Relaxed point defects in TlLu2Ta3Ba6O18 (I4/m)

Each is one defect in a periodic cell, named by the atoms that it adds and removes. Nearby atoms may have rearranged, and its site needn't be the most stable one. Unless it was free, the lattice is the bulk crystal's, which may come from another functional.

One O vacancy (Ba24Lu8O71Ta12Tl4, charge +2), loosely relaxed in r2SCAN:
119
Lattice="0 11.8642 0 11.8642 0 0 2.966 2.966 -12.6194" pbc="T T T"
O 7.43 4.644 -12.593
Ta 5.928 5.933 -12.582
Ta 11.864 5.929 -12.599
O 13.15 7.434 -12.609
O 4.65 10.363 -12.591
Ta 5.935 11.868 -12.6
Ta 11.869 11.863 -12.613
O 10.364 13.148 -12.615
O 4.619 4.386 -12.474
O 13.411 4.625 -12.48
O 4.386 13.172 -12.487
O 13.171 13.414 -12.506
O 5.963 5.996 -10.604
O 11.806 5.966 -10.612
O 5.993 11.838 -10.612
O 11.835 11.808 -10.627
Ba 6.044 2.969 -10.514
Ba 11.759 2.96 -10.52
Ba 8.896 5.948 -10.496
Ba 2.961 6.041 -10.514
Ba 5.95 8.894 -10.493
Ba 11.849 8.901 -10.504
Ba 2.967 11.754 -10.52
Ba 8.902 11.849 -10.506
O 8.901 2.964 -10.379
O 2.966 8.896 -10.379
O 8.898 8.896 -10.396
O 4.291 4.35 -8.67
O 13.443 4.293 -8.651
O 13.513 13.448 -8.678
O 4.357 13.505 -8.643
Ta 8.899 2.966 -8.375
O 7.437 4.329 -8.387
O 10.275 4.411 -8.388
Lu 5.925 5.926 -8.416
Lu 11.871 5.924 -8.424
O 7.524 7.438 -8.39
O 13.465 7.441 -8.385
O 4.408 7.515 -8.384
O 10.356 7.523 -8.393
Ta 2.967 8.898 -8.375
Ta 8.899 8.898 -8.39
O 7.441 10.272 -8.394
O 13.39 10.279 -8.39
O 4.334 10.354 -8.391
O 10.276 10.357 -8.403
Lu 5.928 11.871 -8.423
Lu 11.876 11.873 -8.44
O 7.521 13.386 -8.387
O 10.359 13.466 -8.388
Ta 2.967 2.969 -8.23
O 2.965 2.971 -6.386
O 8.898 2.967 -6.393
O 2.969 8.9 -6.393
O 8.9 8.899 -6.416
Ba 8.899 5.934 -6.308
Ba 5.939 8.899 -6.311
Ba 11.862 8.898 -6.316
Ba 8.895 11.857 -6.317
Ba 6.016 2.967 -6.232
Ba 11.784 2.971 -6.245
O 5.869 5.88 -6.208
O 11.913 5.871 -6.222
Ba 2.961 6.015 -6.232
Ba 2.975 11.784 -6.245
O 5.886 11.922 -6.222
O 11.927 11.914 -6.243
O 10.406 1.363 -4.256
O 10.514 10.411 -4.273
O 7.385 10.508 -4.252
Ta 11.869 11.87 -4.252
O 4.459 1.364 -4.214
O 1.357 1.477 -4.233
O 7.285 1.47 -4.212
Lu 8.899 2.961 -4.172
O 4.565 4.458 -4.188
O 10.51 4.463 -4.218
O 1.475 4.571 -4.199
O 7.389 4.561 -4.215
Ta 5.928 5.926 -4.206
Ta 11.869 5.928 -4.225
O 4.463 7.291 -4.198
O 10.41 7.288 -4.248
O 1.368 7.39 -4.243
O 7.291 7.386 -4.241
Lu 2.962 8.904 -4.173
Lu 8.903 8.901 -4.208
O 4.565 10.406 -4.23
O 1.472 10.517 -4.232
Ta 5.927 11.868 -4.225
Lu 2.96 2.964 -4.119
O 11.858 11.874 -2.26
O 5.942 5.934 -2.226
O 11.868 5.946 -2.242
O 5.927 11.861 -2.242
Ba 5.931 2.962 -2.082
Ba 11.859 2.985 -2.096
Ba 2.962 5.936 -2.083
Ba 8.904 5.927 -2.103
Ba 5.941 8.901 -2.1
Ba 11.869 8.887 -2.117
Ba 2.981 11.868 -2.096
Ba 8.879 11.853 -2.116
O 2.928 2.888 -1.968
O 8.97 2.924 -1.983
O 2.892 8.931 -1.983
O 8.934 8.962 -2.004
Tl 11.863 11.864 -0.083
O 7.635 1.443 -0.023
O 1.444 4.23 -0.017
O 7.391 4.226 -0.031
O 4.227 4.47 -0.033
Tl 5.934 5.932 -0.005
Tl 11.865 5.933 -0.012
O 7.642 7.389 -0.044
O 4.476 7.638 -0.039
O 10.426 7.64 -0.035
O 4.23 10.421 -0.021
Tl 5.933 11.863 -0.012

One O vacancy (Ba24Lu8O71Ta12Tl4), loosely relaxed in r2SCAN:
119
Lattice="0 11.8642 0 11.8642 0 0 2.966 2.966 -12.6194" pbc="T T T"
Tl 14.807 2.977 -12.603
O 10.545 4.385 -12.609
O 4.489 4.683 -12.616
Ta 6.004 5.911 -12.612
Ta 11.833 5.935 -12.602
O 10.224 7.132 -12.567
O 13.028 7.443 -12.593
O 6.966 7.612 -12.59
Tl 3.419 8.358 -12.583
Tl 8.873 8.896 -12.601
O 10.578 10.324 -12.609
O 4.632 10.474 -12.605
Ta 11.903 11.809 -12.601
Ta 5.939 11.886 -12.602
O 4.459 13.249 -12.554
O 13.134 13.367 -12.598
O 7.187 13.481 -12.599
Tl 8.93 14.782 -12.6
O 10.343 13.1 -12.55
O 11.834 5.885 -10.595
O 5.798 6.044 -10.647
Ba 11.956 8.911 -10.552
Ba 2.964 11.762 -10.579
O 11.895 11.827 -10.588
O 5.981 11.889 -10.59
Ba 5.904 2.921 -10.466
Ba 11.85 2.939 -10.515
Ba 8.921 11.861 -10.5
O 2.937 3.034 -10.369
O 8.833 3.049 -10.37
Ba 2.891 5.843 -10.394
Ba 8.941 5.935 -10.434
Ba 5.97 8.97 -10.396
O 8.818 8.953 -10.376
O 2.887 8.992 -10.322
Ta 2.952 2.949 -8.373
Ta 8.882 2.976 -8.384
O 13.368 4.344 -8.36
O 4.313 4.439 -8.382
O 7.411 4.352 -8.382
O 10.238 4.441 -8.371
Lu 11.848 5.938 -8.385
Lu 5.911 5.953 -8.398
O 13.456 7.439 -8.375
O 4.41 7.547 -8.395
O 7.516 7.457 -8.401
O 10.336 7.542 -8.445
Ta 2.954 8.91 -8.385
Ta 8.904 8.911 -8.377
O 4.332 10.371 -8.367
O 10.241 10.375 -8.379
Lu 5.919 11.88 -8.384
Lu 11.861 11.862 -8.4
O 7.512 13.395 -8.386
O 13.449 13.387 -8.387
O 4.422 13.487 -8.426
O 10.337 13.481 -8.444
O 7.427 10.28 -8.332
O 13.354 10.277 -8.286
O 2.982 2.94 -6.388
O 8.891 2.953 -6.401
O 2.987 8.885 -6.373
O 8.911 8.875 -6.4
Ba 5.911 2.99 -6.294
Ba 11.852 2.98 -6.301
Ba 2.951 5.943 -6.285
Ba 8.899 5.946 -6.285
Ba 5.915 8.911 -6.29
Ba 11.866 8.887 -6.286
Ba 2.951 11.855 -6.302
Ba 8.887 11.871 -6.29
O 5.9 5.97 -6.195
O 11.817 5.986 -6.212
O 5.867 11.938 -6.184
O 11.817 11.931 -6.188
O 1.442 4.576 -4.279
O 10.395 1.379 -4.151
O 1.35 1.472 -4.183
O 7.277 1.479 -4.212
Lu 2.943 2.985 -4.185
Lu 8.886 2.974 -4.199
O 4.548 4.493 -4.203
O 10.486 4.472 -4.233
O 7.37 4.569 -4.236
Ta 5.938 5.945 -4.208
Ta 11.855 5.937 -4.201
O 4.474 7.317 -4.168
O 10.39 7.31 -4.203
O 1.367 7.399 -4.204
O 7.282 7.403 -4.196
Lu 2.957 8.913 -4.198
Lu 8.898 8.9 -4.188
O 4.546 10.437 -4.2
O 10.481 10.423 -4.215
O 1.453 10.522 -4.244
O 7.374 10.515 -4.248
Ta 5.918 11.879 -4.202
Ta 11.848 11.851 -4.21
O 4.453 1.393 -4.097
O 11.842 5.947 -2.261
Ba 11.795 2.888 -2.181
Ba 5.999 2.975 -2.157
O 5.908 5.9 -2.212
Ba 3.001 6.016 -2.176
O 5.962 11.859 -2.217
O 11.885 11.864 -2.213
Ba 5.961 8.913 -2.08
Ba 2.936 11.816 -2.117
Ba 8.892 11.842 -2.075
O 8.828 2.98 -1.994
Ba 9.002 5.941 -2.028
Ba 11.868 8.795 -2.009
O 8.864 8.925 -1.995
O 2.954 8.979 -1.99
O 2.8 3.178 -1.945
O 10.36 1.677 -0.02
O 4.457 1.764 -0.043
O 10.387 7.588 -0.023
O 4.509 7.696 -0.028

One O vacancy (Ba24Lu8O71Ta12Tl4, charge +1, atomic moments summing to 0.8 μB), loosely relaxed in r2SCAN:
119
Lattice="0 11.8642 0 11.8642 0 0 2.966 2.966 -12.6194" pbc="T T T"
Tl 14.812 2.985 -12.602
O 10.555 4.374 -12.605
O 4.443 4.75 -12.606
Ta 6.019 5.897 -12.61
Ta 11.815 5.919 -12.605
O 10.216 7.122 -12.578
O 13.028 7.444 -12.596
O 6.923 7.623 -12.599
Tl 3.087 8.735 -12.595
Tl 8.863 8.892 -12.602
O 10.609 10.299 -12.602
O 4.656 10.448 -12.598
Ta 11.907 11.798 -12.602
Ta 5.952 11.898 -12.6
O 10.38 13.079 -12.564
O 4.469 13.246 -12.561
O 13.167 13.33 -12.603
O 7.2 13.465 -12.603
Tl 8.943 14.767 -12.601
O 5.777 6.072 -10.653
O 11.828 5.899 -10.599
O 11.914 11.812 -10.594
O 5.977 11.895 -10.591
Ba 5.915 2.917 -10.452
Ba 11.863 2.935 -10.511
Ba 11.893 8.904 -10.505
Ba 2.967 11.83 -10.532
Ba 8.919 11.853 -10.494
O 2.946 3.016 -10.376
O 8.857 3.018 -10.381
Ba 2.899 5.873 -10.424
Ba 8.941 5.93 -10.422
O 8.833 8.934 -10.38
Ba 5.948 8.968 -10.411
O 2.922 8.947 -10.336
Ta 2.957 2.959 -8.373
Ta 8.888 2.97 -8.387
O 7.416 4.347 -8.412
O 13.369 4.343 -8.371
O 4.316 4.438 -8.393
O 10.244 4.436 -8.376
Lu 11.852 5.934 -8.393
Lu 5.911 5.952 -8.403
O 7.521 7.449 -8.397
O 13.459 7.44 -8.372
O 4.413 7.55 -8.37
O 10.34 7.539 -8.434
Ta 2.958 8.907 -8.358
Ta 8.896 8.906 -8.375
O 4.323 10.372 -8.377
O 10.248 10.366 -8.389
Lu 5.922 11.875 -8.383
Lu 11.863 11.862 -8.4
O 7.515 13.391 -8.388
O 13.458 13.382 -8.392
O 4.425 13.485 -8.421
O 10.343 13.474 -8.436
O 7.429 10.274 -8.343
O 13.358 10.266 -8.324
O 2.982 2.948 -6.39
O 8.887 2.958 -6.406
O 2.978 8.898 -6.376
O 8.913 8.879 -6.398
Ba 5.915 2.985 -6.294
Ba 11.854 2.972 -6.305
Ba 2.96 5.933 -6.287
Ba 8.89 5.939 -6.292
Ba 5.925 8.909 -6.285
Ba 11.859 8.899 -6.287
Ba 2.956 11.867 -6.297
Ba 8.889 11.868 -6.291
O 5.91 5.95 -6.197
O 11.824 5.976 -6.208
O 5.877 11.916 -6.179
O 11.829 11.912 -6.187
O 1.444 4.577 -4.28
O 10.401 1.378 -4.155
O 1.354 1.471 -4.184
O 7.281 1.473 -4.212
Lu 2.943 2.986 -4.184
Lu 8.89 2.97 -4.202
O 4.554 4.486 -4.194
O 10.487 4.476 -4.226
O 7.374 4.568 -4.218
Ta 5.93 5.94 -4.212
Ta 11.856 5.936 -4.226
O 4.473 7.313 -4.182
O 10.398 7.301 -4.187
O 1.36 7.4 -4.202
O 7.286 7.396 -4.196
Lu 2.959 8.91 -4.191
Lu 8.9 8.899 -4.188
O 4.549 10.431 -4.189
O 10.49 10.418 -4.197
O 1.457 10.519 -4.228
O 7.378 10.509 -4.224
Ta 5.922 11.874 -4.199
Ta 11.853 11.86 -4.21
O 4.454 1.387 -4.105
Ba 11.799 2.915 -2.157
Ba 5.997 2.969 -2.169
O 5.914 5.912 -2.209
O 11.875 5.911 -2.248
Ba 2.983 6.016 -2.168
O 5.959 11.867 -2.206
O 11.892 11.862 -2.206
Ba 8.933 5.933 -2.078
Ba 5.957 8.902 -2.088
Ba 11.864 8.873 -2.053
Ba 2.945 11.816 -2.128
Ba 8.903 11.836 -2.08
O 8.83 2.973 -1.993
O 8.893 8.887 -1.99
O 2.954 8.968 -1.987
O 2.799 3.174 -1.939
O 4.457 1.737 -0.021
O 10.35 1.674 -0.01
O 10.44 7.55 -0.017
O 4.519 7.7 -0.017

One O vacancy (Ba24Lu8O71Ta12Tl4, charge +2), loosely relaxed in HSE06:
119
Lattice="0 11.8642 0 11.8642 0 0 2.966 2.966 -12.6194" pbc="T T T"
Tl 14.809 2.981 -12.602
O 10.541 4.447 -12.617
O 4.434 4.769 -12.611
Ta 6.043 5.864 -12.61
Ta 11.842 5.924 -12.602
O 10.326 7.222 -12.582
O 13.206 7.401 -12.589
O 6.927 7.591 -12.595
Tl 8.861 8.908 -12.602
Tl 14.771 8.979 -12.606
O 4.674 10.323 -12.61
O 10.598 10.333 -12.616
Ta 5.931 11.878 -12.601
Ta 11.846 11.868 -12.603
O 10.323 13.106 -12.565
O 4.412 13.176 -12.58
O 7.159 13.429 -12.594
O 13.11 13.389 -12.59
Tl 8.926 14.78 -12.602
O 5.777 6.071 -10.671
O 11.841 5.925 -10.602
O 11.861 11.848 -10.608
O 5.928 11.869 -10.605
Ba 11.86 2.965 -10.507
Ba 11.83 8.898 -10.5
Ba 2.954 11.897 -10.498
Ba 8.896 11.854 -10.488
Ba 5.912 2.899 -10.44
O 2.97 2.993 -10.379
O 8.879 3.018 -10.397
Ba 2.894 5.88 -10.437
Ba 8.973 5.938 -10.432
O 3.059 8.789 -10.443
O 8.867 8.924 -10.383
Ba 5.955 8.963 -10.424
O 13.362 10.233 -8.466
Ta 2.961 2.966 -8.372
Ta 8.889 2.97 -8.395
O 7.411 4.325 -8.434
O 13.36 4.323 -8.374
O 4.302 4.442 -8.387
O 10.227 4.451 -8.381
Lu 5.917 5.948 -8.412
Lu 11.858 5.941 -8.381
O 7.552 7.429 -8.411
O 13.484 7.432 -8.41
O 10.359 7.557 -8.426
Ta 2.966 8.894 -8.388
Ta 8.894 8.9 -8.373
O 4.291 10.376 -8.417
O 10.232 10.368 -8.38
Lu 5.921 11.866 -8.382
Lu 11.858 11.864 -8.41
O 7.532 13.379 -8.421
O 13.481 13.369 -8.404
O 4.432 13.495 -8.409
O 10.353 13.496 -8.425
O 4.434 7.568 -8.347
O 7.42 10.245 -8.347
O 2.971 2.945 -6.396
O 8.877 2.964 -6.419
O 2.935 8.912 -6.424
O 8.914 8.858 -6.397
Ba 5.922 2.979 -6.298
Ba 11.86 2.963 -6.297
Ba 2.971 5.933 -6.297
Ba 8.884 5.936 -6.285
Ba 5.928 8.895 -6.277
Ba 11.863 8.906 -6.3
Ba 2.959 11.876 -6.289
Ba 8.89 11.87 -6.296
O 5.933 5.942 -6.19
O 11.824 5.998 -6.158
O 5.885 11.909 -6.167
O 11.86 11.886 -6.187
O 1.463 4.599 -4.278
O 10.396 1.355 -4.169
O 1.339 1.474 -4.18
O 7.262 1.483 -4.181
Lu 2.946 2.982 -4.174
Lu 8.896 2.972 -4.206
O 4.579 4.469 -4.201
O 10.514 4.472 -4.196
O 7.388 4.586 -4.2
Ta 5.928 5.936 -4.213
Ta 11.864 5.929 -4.195
O 4.46 7.288 -4.2
O 1.332 7.407 -4.152
O 7.27 7.399 -4.179
Lu 2.955 8.903 -4.201
Lu 8.895 8.898 -4.173
O 4.563 10.416 -4.187
O 10.517 10.403 -4.205
O 1.467 10.528 -4.213
O 7.386 10.529 -4.22
Ta 5.922 11.871 -4.191
Ta 11.86 11.866 -4.213
O 4.449 1.365 -4.103
O 10.405 7.273 -4.067
Ba 6.013 2.973 -2.155
O 5.912 5.903 -2.204
Ba 2.992 6.004 -2.152
O 5.94 11.849 -2.189
O 11.886 11.843 -2.204
Ba 11.798 2.913 -2.146
O 11.984 5.777 -2.143
Ba 8.866 5.934 -2.084
Ba 5.938 8.9 -2.093
Ba 11.85 8.939 -2.089
Ba 2.948 11.802 -2.145
Ba 8.896 11.858 -2.081
O 8.867 3.005 -1.981
O 2.939 8.947 -1.98
O 8.863 8.944 -1.977
O 2.794 3.162 -1.92
O 4.468 1.703 -0.015
O 10.338 1.651 -0.001
O 4.497 7.682 -0.008
O 10.414 7.653 -0.015

One O vacancy (Ba24Lu8O71Ta12Tl4, charge +1, atomic moments summing to 0.7 μB), loosely relaxed in HSE06:
119
Lattice="0 11.8642 0 11.8642 0 0 2.966 2.966 -12.6194" pbc="T T T"
Tl 14.814 2.986 -12.602
O 10.535 4.389 -12.616
O 4.437 4.76 -12.613
Ta 6.019 5.892 -12.609
Ta 11.815 5.917 -12.604
O 10.234 7.143 -12.582
O 13.042 7.426 -12.589
O 6.928 7.61 -12.596
Tl 3.069 8.764 -12.598
Tl 8.867 8.896 -12.602
O 10.604 10.312 -12.614
O 4.648 10.464 -12.611
Ta 11.904 11.806 -12.602
Ta 5.953 11.898 -12.599
O 10.387 13.092 -12.571
O 4.487 13.267 -12.574
O 13.175 13.328 -12.591
O 7.22 13.448 -12.595
Tl 8.946 14.769 -12.602
O 5.778 6.075 -10.661
O 11.817 5.895 -10.605
O 11.898 11.812 -10.602
O 5.961 11.893 -10.598
Ba 5.918 2.908 -10.454
Ba 11.865 2.942 -10.52
Ba 11.887 8.902 -10.51
Ba 2.971 11.837 -10.538
Ba 8.916 11.853 -10.498
O 2.963 3.015 -10.381
O 8.875 3.014 -10.383
Ba 2.9 5.874 -10.433
Ba 8.954 5.93 -10.431
O 8.848 8.93 -10.385
Ba 5.948 8.968 -10.424
O 2.942 8.94 -10.338
Ta 2.958 2.961 -8.38
Ta 8.889 2.97 -8.392
O 7.402 4.321 -8.425
O 13.352 4.314 -8.386
O 4.29 4.455 -8.39
O 10.216 4.456 -8.374
Lu 11.855 5.937 -8.392
Lu 5.912 5.952 -8.404
O 7.548 7.43 -8.413
O 13.486 7.423 -8.389
O 4.435 7.579 -8.367
O 10.356 7.564 -8.429
Ta 2.958 8.905 -8.364
Ta 8.895 8.906 -8.382
O 7.408 10.243 -8.359
O 4.294 10.391 -8.373
O 10.218 10.384 -8.385
Lu 5.924 11.873 -8.382
Lu 11.861 11.862 -8.398
O 7.543 13.373 -8.405
O 13.488 13.364 -8.407
O 4.443 13.511 -8.414
O 10.364 13.504 -8.429
O 13.342 10.241 -8.342
O 2.967 2.947 -6.4
O 8.877 2.958 -6.414
O 2.962 8.895 -6.385
O 8.897 8.88 -6.407
Ba 5.92 2.983 -6.299
Ba 11.854 2.97 -6.299
Ba 2.961 5.941 -6.295
Ba 8.888 5.94 -6.287
Ba 5.923 8.904 -6.279
Ba 11.862 8.896 -6.292
Ba 2.954 11.868 -6.29
Ba 8.888 11.874 -6.294
O 5.922 5.95 -6.187
O 11.838 5.974 -6.201
O 5.893 11.913 -6.171
O 11.841 11.906 -6.177
O 1.465 4.607 -4.27
O 10.383 1.35 -4.156
O 1.325 1.488 -4.173
O 7.252 1.492 -4.196
Lu 2.942 2.984 -4.181
Lu 8.89 2.97 -4.205
O 4.579 4.466 -4.199
O 10.515 4.457 -4.229
O 7.388 4.593 -4.204
Ta 5.928 5.939 -4.205
Ta 11.855 5.936 -4.221
O 4.45 7.28 -4.181
O 10.379 7.274 -4.193
O 1.329 7.419 -4.189
O 7.255 7.413 -4.181
Lu 2.958 8.908 -4.193
Lu 8.897 8.897 -4.184
O 4.574 10.413 -4.195
O 10.519 10.399 -4.201
O 1.474 10.545 -4.211
O 7.397 10.538 -4.213
Ta 5.922 11.873 -4.192
Ta 11.854 11.862 -4.204
O 4.44 1.362 -4.112
Ba 11.8 2.913 -2.15
Ba 5.997 2.967 -2.156
O 5.902 5.906 -2.203
O 11.861 5.906 -2.247
Ba 2.979 6.006 -2.15
O 5.941 11.858 -2.203
O 11.879 11.861 -2.201
Ba 8.928 5.935 -2.074
Ba 5.957 8.897 -2.083
Ba 2.95 11.811 -2.127
Ba 8.903 11.837 -2.07
O 8.84 2.979 -1.986
O 8.905 8.897 -1.982
Ba 11.863 8.875 -2.047
O 2.968 8.973 -1.98
O 2.795 3.168 -1.93
O 4.444 1.726 -0.014
O 10.333 1.656 -0.006
O 10.433 7.553 -0.007
O 4.508 7.688 -0.009

One O vacancy (Ba24Lu8O71Ta12Tl4), loosely relaxed in HSE06:
119
Lattice="0 11.8642 0 11.8642 0 0 2.966 2.966 -12.6194" pbc="T T T"
Tl 14.812 2.98 -12.604
Ta 6.003 5.906 -12.609
Ta 11.829 5.93 -12.603
O 10.236 7.146 -12.569
O 13.028 7.427 -12.586
O 6.976 7.594 -12.582
Tl 3.412 8.382 -12.586
Tl 8.878 8.9 -12.602
O 10.573 10.339 -12.618
O 4.638 10.496 -12.612
Ta 11.895 11.821 -12.601
Ta 5.945 11.893 -12.601
O 10.348 13.119 -12.557
O 4.476 13.267 -12.562
O 13.146 13.363 -12.589
O 7.208 13.47 -12.594
Tl 8.931 14.786 -12.601
O 5.801 6.047 -10.657
O 11.822 5.876 -10.604
Ba 11.964 8.913 -10.56
Ba 2.966 11.757 -10.587
O 11.878 11.825 -10.596
O 5.972 11.886 -10.597
Ba 5.913 2.916 -10.469
Ba 11.852 2.936 -10.519
Ba 8.922 11.86 -10.507
O 2.953 3.034 -10.376
O 8.852 3.043 -10.374
Ba 2.895 5.836 -10.403
Ba 8.954 5.933 -10.435
Ba 5.978 8.97 -10.397
O 8.832 8.953 -10.381
O 2.9 8.992 -10.31
Ta 2.952 2.95 -8.38
Ta 8.882 2.976 -8.391
O 7.395 4.325 -8.393
O 13.35 4.317 -8.375
O 4.288 4.456 -8.379
O 10.21 4.461 -8.366
Lu 11.85 5.94 -8.389
Lu 5.914 5.953 -8.399
O 7.543 7.439 -8.415
O 13.483 7.422 -8.384
O 4.432 7.576 -8.386
O 10.354 7.569 -8.441
Ta 2.955 8.909 -8.381
Ta 8.902 8.912 -8.383
O 4.304 10.389 -8.358
O 10.211 10.395 -8.375
Lu 5.92 11.88 -8.382
Lu 11.86 11.864 -8.399
O 7.54 13.375 -8.399
O 13.479 13.368 -8.4
O 4.444 13.517 -8.422
O 10.354 13.509 -8.436
O 7.408 10.252 -8.342
O 13.336 10.251 -8.291
O 2.97 2.938 -6.398
O 8.88 2.95 -6.41
O 2.973 8.884 -6.373
O 8.896 8.873 -6.408
Ba 5.913 2.99 -6.294
Ba 11.854 2.98 -6.304
Ba 2.95 5.948 -6.29
Ba 8.895 5.946 -6.283
Ba 5.914 8.91 -6.283
Ba 11.863 8.885 -6.286
Ba 2.952 11.861 -6.303
Ba 8.884 11.87 -6.289
O 5.912 5.971 -6.186
O 11.828 5.986 -6.213
O 5.882 11.935 -6.175
O 11.827 11.929 -6.178
O 1.459 4.603 -4.278
O 10.375 1.353 -4.154
O 1.32 1.491 -4.173
O 7.248 1.499 -4.2
Lu 2.944 2.987 -4.181
Lu 8.882 2.977 -4.201
O 4.575 4.475 -4.209
O 10.511 4.454 -4.242
O 7.386 4.598 -4.223
Ta 5.936 5.946 -4.199
Ta 11.853 5.936 -4.206
O 4.453 7.289 -4.17
O 10.369 7.282 -4.21
O 1.337 7.416 -4.199
O 7.252 7.423 -4.184
Lu 2.956 8.911 -4.195
Lu 8.896 8.903 -4.187
O 4.571 10.419 -4.206
O 10.51 10.405 -4.216
O 7.389 10.543 -4.234
O 1.473 10.551 -4.234
Ta 5.916 11.88 -4.195
Ta 11.847 11.852 -4.204
O 4.435 1.367 -4.104
O 11.829 5.938 -2.274
Ba 11.787 2.88 -2.178
O 5.899 5.898 -2.205
Ba 3.006 6.001 -2.168
O 5.943 11.852 -2.213
O 11.874 11.861 -2.208
Ba 5.997 2.976 -2.149
Ba 5.96 8.903 -2.076
Ba 2.939 11.805 -2.119
Ba 8.888 11.84 -2.07
O 8.833 2.983 -1.989
Ba 9.006 5.943 -2.018
Ba 11.869 8.785 -2.003
O 8.874 8.933 -1.987
O 2.968 8.985 -1.981
O 2.793 3.167 -1.931
O 7.561 1.426 0
O 1.518 1.725 -0.011
O 10.34 1.655 -0.018
O 4.439 1.752 -0.035
O 10.37 7.603 -0.017
O 4.502 7.69 -0.02
